Relaxed structures from a DFT study of a single Ru adatom at an A step (with a square microfacet), with Ta in every third site of its edge, of Ru(0001)

They can include metastable forms and reference structures, such as a clean host or a free molecule. Learned potentials proposed many of the starting structures, and made any amorphous part.

A clean slab (Ru107Ta, net moment 0.9 μB), relaxed in r2SCAN+rVV10 with the first 54 atoms held:
108
Lattice="8.0898 0 0 0 19.1606 0 0 0 24.5" pbc="T T F"
Ru 0 9.274 2
Ru 2.697 9.274 2
Ru 5.393 9.274 2
Ru 1.348 0.453 2.173
Ru 4.045 0.453 2.173
Ru 6.742 0.453 2.173
Ru 1.348 11.552 2.518
Ru 4.045 11.552 2.518
Ru 6.742 11.552 2.518
Ru 0 2.73 2.691
Ru 2.697 2.73 2.691
Ru 5.393 2.73 2.691
Ru 0 13.829 3.037
Ru 2.697 13.829 3.037
Ru 5.393 13.829 3.037
Ru 1.348 5.007 3.21
Ru 4.045 5.007 3.21
Ru 6.742 5.007 3.21
Ru 1.348 16.106 3.555
Ru 4.045 16.106 3.555
Ru 6.742 16.106 3.555
Ru 0 7.284 3.728
Ru 2.697 7.284 3.728
Ru 5.393 7.284 3.728
Ru 0 18.383 4.073
Ru 2.697 18.383 4.073
Ru 5.393 18.383 4.073
Ru 1.348 9.561 4.246
Ru 4.045 9.561 4.246
Ru 6.742 9.561 4.246
Ru 1.348 1.499 4.592
Ru 4.045 1.499 4.592
Ru 6.742 1.499 4.592
Ru 0 11.838 4.765
Ru 2.697 11.838 4.765
Ru 5.393 11.838 4.765
Ru 0 3.776 5.11
Ru 2.697 3.776 5.11
Ru 5.393 3.776 5.11
Ru 1.348 14.116 5.283
Ru 4.045 14.116 5.283
Ru 6.742 14.116 5.283
Ru 1.348 6.053 5.629
Ru 4.045 6.053 5.629
Ru 6.742 6.053 5.629
Ru 0 16.393 5.801
Ru 2.697 16.393 5.801
Ru 5.393 16.393 5.801
Ru 0 8.33 6.147
Ru 2.697 8.33 6.147
Ru 5.393 8.33 6.147
Ru 1.348 18.67 6.32
Ru 4.045 18.67 6.32
Ru 6.742 18.67 6.32
Ru 1.349 10.617 6.66
Ru 4.045 10.617 6.66
Ru 6.741 10.616 6.662
Ru 0 1.813 6.842
Ru 2.697 1.799 6.845
Ru 5.393 1.814 6.841
Ru 2.697 12.891 7.18
Ru 5.395 12.896 7.178
Ru 8.088 12.896 7.178
Ru 1.335 4.07 7.338
Ru 4.058 4.07 7.338
Ru 6.741 4.062 7.367
Ru 1.35 15.169 7.712
Ru 4.043 15.169 7.712
Ru 6.742 15.166 7.706
Ru 2.697 6.339 7.879
Ru 5.394 6.344 7.882
Ru 8.088 6.345 7.883
Ru 0.003 17.436 8.203
Ru 2.697 17.433 8.214
Ru 5.39 17.436 8.203
Ru 1.347 8.614 8.389
Ru 4.046 8.614 8.388
Ru 6.742 8.614 8.388
Ru 1.35 0.558 8.74
Ru 4.044 0.558 8.74
Ru 6.742 0.562 8.743
Ru 0.003 10.933 8.94
Ru 2.697 10.926 8.934
Ru 5.39 10.933 8.94
Ru 0.012 2.863 9.278
Ru 2.697 2.916 9.27
Ru 5.381 2.862 9.278
Ru 1.345 13.18 9.362
Ru 4.048 13.179 9.362
Ru 6.741 13.179 9.363
Ru 1.343 5.118 9.705
Ru 4.05 5.117 9.706
Ru 6.742 5.113 9.709
Ru 2.697 15.447 9.887
Ru 0.006 15.459 9.872
Ru 5.387 15.459 9.873
Ru 2.697 7.428 10.209
Ru 5.395 7.432 10.212
Ru 8.088 7.432 10.211
Ru 1.339 17.709 10.38
Ru 4.055 17.71 10.379
Ru 6.741 17.737 10.372
Ru 1.35 9.587 10.687
Ru 4.044 9.586 10.687
Ru 6.741 9.589 10.687
Ru 5.416 0.736 10.9
Ru 8.067 0.736 10.9
Ta 2.697 0.944 10.864

A clean slab (Ru107Ta), relaxed in PBEsol with the first 54 atoms held:
108
Lattice="8.0733 0 0 0 19.1215 0 0 0 24.45" pbc="T T F"
Ru 0 9.256 1.996
Ru 2.692 9.256 1.996
Ru 5.383 9.256 1.996
Ru 1.346 0.452 2.168
Ru 4.037 0.452 2.168
Ru 6.728 0.452 2.168
Ru 1.346 11.528 2.513
Ru 4.037 11.528 2.513
Ru 6.728 11.528 2.513
Ru 0 2.725 2.686
Ru 2.692 2.725 2.686
Ru 5.383 2.725 2.686
Ru 0 13.8 3.03
Ru 2.692 13.8 3.03
Ru 5.383 13.8 3.03
Ru 1.346 4.997 3.203
Ru 4.037 4.997 3.203
Ru 6.728 4.997 3.203
Ru 1.346 16.073 3.548
Ru 4.037 16.073 3.548
Ru 6.728 16.073 3.548
Ru 0 7.269 3.72
Ru 2.692 7.269 3.72
Ru 5.383 7.269 3.72
Ru 0 18.345 4.065
Ru 2.692 18.345 4.065
Ru 5.383 18.345 4.065
Ru 1.346 9.542 4.238
Ru 4.037 9.542 4.238
Ru 6.728 9.542 4.238
Ru 1.346 1.496 4.582
Ru 4.037 1.496 4.582
Ru 6.728 1.496 4.582
Ru 0 11.814 4.755
Ru 2.692 11.814 4.755
Ru 5.383 11.814 4.755
Ru 0 3.769 5.1
Ru 2.692 3.769 5.1
Ru 5.383 3.769 5.1
Ru 1.346 14.087 5.272
Ru 4.037 14.087 5.272
Ru 6.728 14.087 5.272
Ru 1.346 6.041 5.617
Ru 4.037 6.041 5.617
Ru 6.728 6.041 5.617
Ru 0 16.359 5.79
Ru 2.692 16.359 5.79
Ru 5.383 16.359 5.79
Ru 0 8.313 6.135
Ru 2.692 8.313 6.135
Ru 5.383 8.313 6.135
Ru 1.346 18.632 6.307
Ru 4.037 18.632 6.307
Ru 6.728 18.632 6.307
Ru 1.346 10.594 6.647
Ru 4.037 10.594 6.647
Ru 6.728 10.594 6.648
Ru 0.001 1.809 6.827
Ru 2.692 1.795 6.832
Ru 5.382 1.809 6.827
Ru -0.001 12.868 7.165
Ru 2.692 12.864 7.168
Ru 5.384 12.868 7.165
Ru 1.333 4.06 7.326
Ru 4.05 4.06 7.326
Ru 6.728 4.053 7.354
Ru 1.347 15.136 7.696
Ru 4.035 15.136 7.696
Ru 6.728 15.133 7.691
Ru 2.692 6.324 7.865
Ru 5.384 6.329 7.868
Ru 8.072 6.329 7.868
Ru 0.004 17.4 8.186
Ru 2.692 17.397 8.198
Ru 5.379 17.4 8.186
Ru 1.345 8.596 8.373
Ru 4.038 8.596 8.373
Ru 6.728 8.596 8.372
Ru 1.347 0.557 8.722
Ru 4.036 0.557 8.722
Ru 6.728 0.562 8.722
Ru 0.003 10.908 8.923
Ru 2.692 10.901 8.916
Ru 5.38 10.908 8.923
Ru 0.012 2.853 9.262
Ru 2.692 2.904 9.253
Ru 5.371 2.853 9.262
Ru 1.343 13.155 9.348
Ru 4.04 13.155 9.348
Ru 6.728 13.155 9.349
Ru 1.341 5.108 9.689
Ru 4.042 5.108 9.689
Ru 6.728 5.104 9.692
Ru 0.006 15.426 9.854
Ru 2.692 15.413 9.867
Ru 5.377 15.426 9.854
Ru 2.692 7.406 10.191
Ru 5.384 7.41 10.193
Ru 8.072 7.41 10.193
Ru 1.337 17.674 10.36
Ru 4.046 17.674 10.36
Ru 6.728 17.695 10.352
Ru 1.347 9.563 10.666
Ru 4.036 9.563 10.666
Ru 6.728 9.565 10.665
Ru 5.407 0.727 10.871
Ru 8.049 0.727 10.871
Ta 2.692 0.932 10.855

A clean slab (Ru107Ta), relaxed in RPBE with the first 54 atoms held:
108
Lattice="8.2032 0 0 0 19.4292 0 0 0 24.8435" pbc="T T F"
Ru 0 9.405 2.028
Ru 2.734 9.405 2.028
Ru 5.469 9.405 2.028
Ru 1.367 0.46 2.203
Ru 4.102 0.46 2.203
Ru 6.836 0.46 2.203
Ru 1.367 11.714 2.554
Ru 4.102 11.714 2.554
Ru 6.836 11.714 2.554
Ru 0 2.769 2.729
Ru 2.734 2.769 2.729
Ru 5.469 2.769 2.729
Ru 0 14.023 3.079
Ru 2.734 14.023 3.079
Ru 5.469 14.023 3.079
Ru 1.367 5.077 3.255
Ru 4.102 5.077 3.255
Ru 6.836 5.077 3.255
Ru 1.367 16.331 3.605
Ru 4.102 16.331 3.605
Ru 6.836 16.331 3.605
Ru 0 7.386 3.78
Ru 2.734 7.386 3.78
Ru 5.469 7.386 3.78
Ru 0 18.64 4.131
Ru 2.734 18.64 4.131
Ru 5.469 18.64 4.131
Ru 1.367 9.695 4.306
Ru 4.102 9.695 4.306
Ru 6.836 9.695 4.306
Ru 1.367 1.52 4.656
Ru 4.102 1.52 4.656
Ru 6.836 1.52 4.656
Ru 0 12.005 4.832
Ru 2.734 12.005 4.832
Ru 5.469 12.005 4.832
Ru 0 3.829 5.182
Ru 2.734 3.829 5.182
Ru 5.469 3.829 5.182
Ru 1.367 14.313 5.357
Ru 4.102 14.313 5.357
Ru 6.836 14.313 5.357
Ru 1.367 6.138 5.707
Ru 4.102 6.138 5.707
Ru 6.836 6.138 5.707
Ru 0 16.622 5.883
Ru 2.734 16.622 5.883
Ru 5.469 16.622 5.883
Ru 0 8.447 6.233
Ru 2.734 8.447 6.233
Ru 5.469 8.447 6.233
Ru 1.367 18.931 6.408
Ru 4.102 18.931 6.408
Ru 6.836 18.931 6.408
Ru 1.367 10.766 6.751
Ru 4.102 10.766 6.751
Ru 6.836 10.765 6.753
Ru 0 1.838 6.935
Ru 2.734 1.824 6.939
Ru 5.469 1.838 6.935
Ru 2.734 13.071 7.281
Ru 5.47 13.075 7.279
Ru 8.202 13.075 7.279
Ru 1.354 4.127 7.44
Ru 4.115 4.127 7.44
Ru 6.836 4.12 7.47
Ru 1.369 15.381 7.819
Ru 4.1 15.381 7.819
Ru 6.836 15.378 7.813
Ru 2.734 6.427 7.99
Ru 5.471 6.432 7.994
Ru 8.202 6.432 7.994
Ru 0.003 17.681 8.317
Ru 2.734 17.676 8.328
Ru 5.466 17.681 8.317
Ru 1.366 8.734 8.506
Ru 4.103 8.734 8.506
Ru 6.836 8.734 8.506
Ru 1.368 0.566 8.863
Ru 4.101 0.566 8.863
Ru 6.836 0.573 8.869
Ru 0.003 11.084 9.063
Ru 2.734 11.077 9.056
Ru 5.466 11.084 9.063
Ru 0.012 2.901 9.4
Ru 5.457 2.901 9.4
Ru 2.734 2.954 9.401
Ru 1.365 13.366 9.489
Ru 4.104 13.366 9.489
Ru 6.836 13.366 9.49
Ru 1.362 5.19 9.838
Ru 4.106 5.19 9.838
Ru 6.836 5.187 9.841
Ru 0.006 15.676 10.007
Ru 2.734 15.663 10.021
Ru 5.463 15.676 10.007
Ru 2.734 7.53 10.35
Ru 5.47 7.534 10.353
Ru 8.202 7.534 10.353
Ru 1.359 17.959 10.523
Ru 4.11 17.959 10.523
Ru 6.836 17.982 10.515
Ru 1.368 9.718 10.836
Ru 4.1 9.718 10.836
Ru 6.836 9.719 10.835
Ta 2.734 0.953 11.01
Ru 5.486 0.734 11.055
Ru 8.186 0.734 11.055
